Relaxed surfaces of CoZn3Se4 (I-42m)

Miller indices refer to the conventional cell with roughly a = 5.7 Å, c = 11.3 Å. A slab's termination, or an adsorbate's site, needn't be the most stable one. Unless it was free, the lattice is the bulk crystal's, which may come from another functional.

A (102) slab with CO added as an adsorbate (1 C, 8 Co, 1 O, 32 Se and 24 Zn atoms), relaxed in r2SCAN with the first 32 atoms held:
66
Lattice="11.2921 0 0 5.6461 15.9564 0 0 0 20.047" pbc="T T F"
Se 4.27 0.001 5.646
Se 9.916 0.001 5.646
Se 4.185 4.011 5.602
Se 9.831 4.011 5.602
Se 4.194 7.963 5.611
Se 9.84 7.963 5.611
Se 9.865 11.967 5.594
Se 15.511 11.967 5.594
Co 3.005 5.987 6.163
Co 8.651 5.987 6.163
Zn 3.12 1.985 6.288
Zn 8.766 1.985 6.288
Zn 8.75 9.978 6.279
Zn 14.396 9.978 6.279
Zn 8.774 13.968 6.305
Zn 14.42 13.968 6.305
Zn 5.501 4.003 7.629
Zn 11.147 4.003 7.629
Zn 5.494 7.956 7.646
Zn 11.141 7.956 7.646
Zn 5.523 11.971 7.639
Zn 11.169 11.971 7.639
Co 5.528 0.011 7.691
Co 11.175 0.011 7.691
Se 1.282 1.986 7.822
Se 6.928 1.986 7.822
Se 6.968 5.981 7.831
Se 12.614 5.981 7.831
Se 6.93 13.989 7.833
Se 12.576 13.989 7.833
Se 6.946 9.964 7.856
Se 12.592 9.964 7.856
Se 4.115 0.025 9.693
Se 9.767 0.013 9.692
Se 4.145 3.995 9.721
Se 9.82 3.993 9.736
Se 4.097 7.98 9.731
Se 9.749 7.988 9.729
Se 9.756 11.947 9.715
Se 15.402 11.945 9.715
Zn 2.654 2.04 9.901
Zn 8.327 2.032 9.9
Zn 2.663 5.953 9.919
Zn 8.333 5.957 9.918
Co 8.354 9.971 9.857
Co 14.002 9.967 9.856
Zn 8.348 13.967 9.906
Zn 13.992 13.961 9.907
Zn 5.955 11.965 11.245
Zn 11.601 11.961 11.244
Zn 5.942 7.985 11.257
Zn 11.584 7.986 11.268
Zn 5.923 15.952 11.274
Zn 11.573 15.954 11.261
Co 5.825 3.993 11.388
Co 11.266 3.993 11.647
Se 1.334 2.039 11.917
Se 7.016 2.015 11.933
Se 12.626 5.941 11.931
Se 7.013 5.964 11.948
Se 7.092 9.972 11.899
Se 12.742 9.97 11.9
Se 7.046 13.968 11.954
Se 12.687 13.966 11.952
C 10.189 3.984 13.166
O 9.608 3.978 14.141

A (102) slab with CO added as an adsorbate (1 C, 8 Co, 1 O, 32 Se and 24 Zn atoms, net moment 2 μB), relaxed in r2SCAN with the first 32 atoms held:
66
Lattice="11.2921 0 0 5.6461 15.9564 0 0 0 20.047" pbc="T T F"
Se 4.27 0.001 5.646
Se 9.916 0.001 5.646
Se 4.185 4.011 5.602
Se 9.831 4.011 5.602
Se 4.194 7.963 5.611
Se 9.84 7.963 5.611
Se 9.865 11.967 5.594
Se 15.511 11.967 5.594
Co 3.005 5.987 6.163
Co 8.651 5.987 6.163
Zn 3.12 1.985 6.288
Zn 8.766 1.985 6.288
Zn 8.75 9.978 6.279
Zn 14.396 9.978 6.279
Zn 8.774 13.968 6.305
Zn 14.42 13.968 6.305
Zn 5.501 4.003 7.629
Zn 11.147 4.003 7.629
Zn 5.494 7.956 7.646
Zn 11.141 7.956 7.646
Zn 5.523 11.971 7.639
Zn 11.169 11.971 7.639
Co 5.528 0.011 7.691
Co 11.175 0.011 7.691
Se 1.282 1.986 7.822
Se 6.928 1.986 7.822
Se 6.968 5.981 7.831
Se 12.614 5.981 7.831
Se 6.93 13.989 7.833
Se 12.576 13.989 7.833
Se 6.946 9.964 7.856
Se 12.592 9.964 7.856
Se 4.115 0.022 9.696
Se 9.767 0.013 9.686
Se 4.13 3.994 9.725
Se 4.092 7.976 9.734
Se 9.747 7.997 9.722
Se 9.758 11.945 9.714
Se 15.402 11.945 9.713
Se 9.86 4.005 9.75
Zn 2.644 2.029 9.901
Zn 8.352 2.056 9.897
Zn 2.642 5.957 9.923
Zn 8.352 5.952 9.918
Co 8.351 9.972 9.855
Co 14.002 9.969 9.856
Zn 8.35 13.96 9.905
Zn 13.991 13.962 9.906
Zn 5.954 11.943 11.242
Zn 11.602 11.98 11.244
Zn 5.936 0.014 11.257
Zn 5.943 7.97 11.253
Zn 11.583 8.031 11.256
Zn 5.92 15.901 11.263
Co 5.83 3.994 11.377
Co 11.336 3.957 11.661
Se 1.329 1.979 11.93
Se 7.033 2.025 11.924
Se 7.025 5.958 11.942
Se 12.58 5.971 11.924
Se 7.094 9.956 11.897
Se 12.749 9.995 11.903
Se 7.052 13.937 11.956
Se 12.69 13.98 11.952
C 10.5 3.985 13.256
O 9.981 4.018 14.27

A (102) slab (8 Co, 32 Se and 24 Zn atoms), relaxed in r2SCAN with the first 32 atoms held:
64
Lattice="11.2921 0 0 5.6461 15.9564 0 0 0 20.047" pbc="T T F"
Se 4.27 0.001 5.646
Se 9.916 0.001 5.646
Se 4.185 4.011 5.602
Se 9.831 4.011 5.602
Se 4.194 7.963 5.611
Se 9.84 7.963 5.611
Se 9.865 11.967 5.594
Se 15.511 11.967 5.594
Co 3.005 5.987 6.163
Co 8.651 5.987 6.163
Zn 3.12 1.985 6.288
Zn 8.766 1.985 6.288
Zn 8.75 9.978 6.279
Zn 14.396 9.978 6.279
Zn 8.774 13.968 6.305
Zn 14.42 13.968 6.305
Zn 5.501 4.003 7.629
Zn 11.147 4.003 7.629
Zn 5.494 7.956 7.646
Zn 11.141 7.956 7.646
Zn 5.523 11.971 7.639
Zn 11.169 11.971 7.639
Co 5.528 0.011 7.691
Co 11.175 0.011 7.691
Se 1.282 1.986 7.822
Se 6.928 1.986 7.822
Se 6.968 5.981 7.831
Se 12.614 5.981 7.831
Se 6.93 13.989 7.833
Se 12.576 13.989 7.833
Se 6.946 9.964 7.856
Se 12.592 9.964 7.856
Se 4.121 0.003 9.696
Se 9.772 0.011 9.695
Se 4.145 3.991 9.721
Se 9.786 3.991 9.72
Se 4.105 7.996 9.732
Se 9.754 7.987 9.73
Se 9.758 11.939 9.717
Se 15.403 11.95 9.717
Zn 2.68 2.013 9.9
Zn 8.317 2.016 9.908
Zn 2.69 5.974 9.917
Zn 8.324 5.97 9.926
Co 8.354 9.965 9.858
Co 13.999 9.976 9.858
Zn 8.345 13.951 9.91
Zn 13.991 13.964 9.909
Zn 5.954 11.96 11.247
Zn 11.599 11.96 11.249
Zn 5.94 7.986 11.269
Zn 11.602 7.984 11.254
Zn 5.94 15.948 11.263
Zn 11.569 15.948 11.276
Co 5.828 3.991 11.39
Co 11.475 3.992 11.385
Se 1.373 2.013 11.933
Se 7.01 2.009 11.94
Se 12.666 5.962 11.947
Se 7.096 9.97 11.902
Se 12.744 9.972 11.903
Se 7.009 5.966 11.956
Se 7.048 13.959 11.958
Se 12.689 13.962 11.957

A (102) slab (8 Co, 32 Se and 24 Zn atoms), relaxed in HSE06+D4 with the first 32 atoms held:
64
Lattice="11.2921 0 0 5.6461 15.9564 0 0 0 20.047" pbc="T T F"
Se 4.27 0.001 5.646
Se 9.916 0.001 5.646
Se 4.185 4.011 5.602
Se 9.831 4.011 5.602
Se 4.194 7.963 5.611
Se 9.84 7.963 5.611
Se 9.865 11.967 5.594
Se 15.511 11.967 5.594
Co 3.005 5.987 6.163
Co 8.651 5.987 6.163
Zn 3.12 1.985 6.288
Zn 8.766 1.985 6.288
Zn 8.75 9.978 6.279
Zn 14.396 9.978 6.279
Zn 8.774 13.968 6.305
Zn 14.42 13.968 6.305
Zn 5.501 4.003 7.629
Zn 11.147 4.003 7.629
Zn 5.494 7.956 7.646
Zn 11.141 7.956 7.646
Zn 5.523 11.971 7.639
Zn 11.169 11.971 7.639
Co 5.528 0.011 7.691
Co 11.175 0.011 7.691
Se 1.282 1.986 7.822
Se 6.928 1.986 7.822
Se 6.968 5.981 7.831
Se 12.614 5.981 7.831
Se 6.93 13.989 7.833
Se 12.576 13.989 7.833
Se 6.946 9.964 7.856
Se 12.592 9.964 7.856
Se 4.11 0.014 9.7
Se 9.756 0.014 9.7
Se 4.133 3.99 9.7
Se 9.779 3.99 9.7
Se 4.113 7.978 9.719
Se 9.759 7.978 9.719
Se 9.758 11.963 9.702
Se 15.404 11.963 9.702
Zn 2.669 2.019 9.893
Zn 8.315 2.019 9.893
Zn 2.685 5.97 9.908
Zn 8.331 5.97 9.908
Co 8.356 9.971 9.87
Co 14.002 9.971 9.87
Zn 8.338 13.965 9.901
Zn 13.984 13.965 9.901
Zn 0.267 0 11.28
Zn 5.913 0 11.28
Zn 5.933 7.984 11.276
Zn 11.579 7.984 11.276
Zn 5.932 11.968 11.258
Zn 11.578 11.968 11.258
Co 5.797 3.994 11.417
Co 11.443 3.994 11.417
Se 1.382 2.01 11.938
Se 7.028 2.01 11.938
Se 7.034 5.971 11.948
Se 12.68 5.971 11.948
Se 7.073 9.977 11.921
Se 12.719 9.977 11.921
Se 7.043 13.967 11.951
Se 12.689 13.967 11.951
